Relaxed point defects in Mn3Co8Si5 (Pm-3m)

Each is one defect in a periodic cell, named by the atoms that it adds and removes. Nearby atoms may have rearranged, and its site needn't be the most stable one. Unless it was free, the lattice is the bulk crystal's, which may come from another functional.

Ir in place of one Co atom (Co31IrMn12Si20, net moment 68 μB), relaxed in r2SCAN:
64
Lattice="5.5709 -5.5709 -5.5709 5.5709 5.5709 -5.5709 5.5709 5.5709 5.5709" pbc="T T T"
Mn 8.357 0.004 -8.357
Co 6.936 1.365 -6.931
Co 9.778 1.363 -6.927
Si 5.579 0.004 -5.565
Si 8.358 0.006 -5.568
Si 5.578 2.785 -5.566
Mn 8.358 2.784 -5.568
Si 11.147 2.786 -5.565
Co 6.935 -1.366 -4.209
Co 4.214 1.365 -4.208
Co 6.938 1.363 -4.206
Co 9.784 1.364 -4.206
Co 6.941 4.199 -4.203
Co 9.788 4.206 -4.209
Co 12.509 4.212 -4.208
Mn 2.788 0.004 -2.788
Si 5.577 0.006 -2.786
Mn 8.357 0.003 -2.788
Mn 5.577 2.784 -2.786
Si 8.358 2.782 -2.786
Mn 11.148 2.786 -2.788
Si 5.539 5.537 -2.751
Si 11.15 5.575 -2.786
Mn 5.525 -2.736 -2.737
Mn 8.407 5.523 -2.737
Co 4.207 -1.354 -1.354
Co 6.939 -1.356 -1.357
Co 4.218 1.363 -1.366
Co 6.938 1.364 -1.36
Co 9.778 1.363 -1.366
Co 4.219 4.217 -1.366
Co 6.935 4.206 -1.356
Co 9.79 4.205 -1.354
Co 12.506 4.216 -1.366
Co 6.935 6.933 -1.366
Co 9.788 6.937 -1.357
Si 2.823 -0.034 -0.034
Si 5.577 0.007 0.006
Si 8.357 0.005 0.004
Mn 2.837 2.835 -0.049
Si 5.579 2.786 0.003
Mn 8.356 2.786 0.003
Si 11.11 2.821 -0.034
Si 5.579 5.578 0.004
Si 8.358 5.575 0.005
Mn 8.357 8.355 0.002
Ir 1.372 1.371 1.37
Co 4.207 1.362 1.361
Co 6.936 1.366 1.365
Co 9.772 1.368 1.368
Co 4.217 4.215 1.365
Co 6.936 4.212 1.364
Co 9.778 4.216 1.362
Co 6.938 6.937 1.362
Co 9.778 9.776 1.362
Si 2.826 2.824 2.823
Mn 5.576 2.784 2.783
Si 8.355 2.785 2.784
Si 5.578 5.576 2.784
Si 8.358 8.356 2.781
Co 4.209 4.207 4.206
Co 6.936 4.205 4.205
Co 6.941 6.939 4.199
Si 5.539 5.537 5.536

Ir in place of one Si atom (Co32IrMn12Si19, net moment 69.1 μB), relaxed in r2SCAN:
64
Lattice="5.5709 -5.5709 -5.5709 5.5709 5.5709 -5.5709 5.5709 5.5709 5.5709" pbc="T T T"
Mn 8.348 0.002 -8.343
Co 6.933 -1.357 -6.928
Co 6.933 1.361 -6.928
Co 9.787 1.36 -6.929
Si 5.575 -2.802 -5.569
Si 5.575 0.002 -5.569
Si 8.36 0.002 -5.569
Si 5.575 2.806 -5.569
Mn 8.372 2.775 -5.569
Si 11.146 2.788 -5.57
Co 4.217 -1.357 -4.211
Co 6.933 -1.357 -4.211
Co 4.217 1.361 -4.211
Co 6.933 1.361 -4.211
Co 9.787 1.36 -4.211
Co 9.786 4.215 -4.211
Co 12.505 4.215 -4.211
Co 4.153 -4.147 -4.147
Co 4.153 4.151 -4.148
Co 6.997 4.151 -4.147
Si 2.789 -2.783 -2.784
Mn 5.575 -2.771 -2.772
Mn 2.801 0.002 -2.796
Si 5.575 0.002 -2.784
Mn 8.348 0.002 -2.796
Si 2.789 2.788 -2.784
Mn 5.575 2.775 -2.772
Si 8.36 2.788 -2.784
Mn 11.146 2.8 -2.796
Si 5.575 5.573 -2.802
Mn 8.373 5.573 -2.772
Si 11.146 5.573 -2.784
Co 1.426 -1.42 -1.421
Co 4.215 -1.356 -1.357
Co 6.934 -1.356 -1.357
Co 1.426 1.425 -1.421
Co 4.216 1.36 -1.357
Co 6.934 1.36 -1.357
Co 9.724 1.424 -1.421
Co 4.217 4.215 -1.358
Co 6.933 4.215 -1.358
Co 9.787 4.214 -1.357
Co 6.933 6.931 -1.358
Co 9.787 6.932 -1.357
Ir 0.004 0.002 0.002
Si 2.771 0.002 0.001
Si 5.575 0.002 0.001
Si 8.378 0.002 0.001
Mn 2.802 2.8 0.001
Si 5.575 2.787 0.001
Mn 8.348 2.8 0.001
Si 5.575 5.573 0.001
Si 8.36 5.573 0.001
Mn 8.348 8.346 0.001
Co 1.426 1.425 1.424
Co 4.216 1.36 1.36
Co 6.934 1.36 1.36
Co 4.217 4.215 1.36
Co 6.933 4.215 1.36
Co 6.933 6.931 1.361
Si 2.79 2.788 2.787
Mn 5.575 2.775 2.775
Si 5.575 5.573 2.805
Co 4.153 4.151 4.15
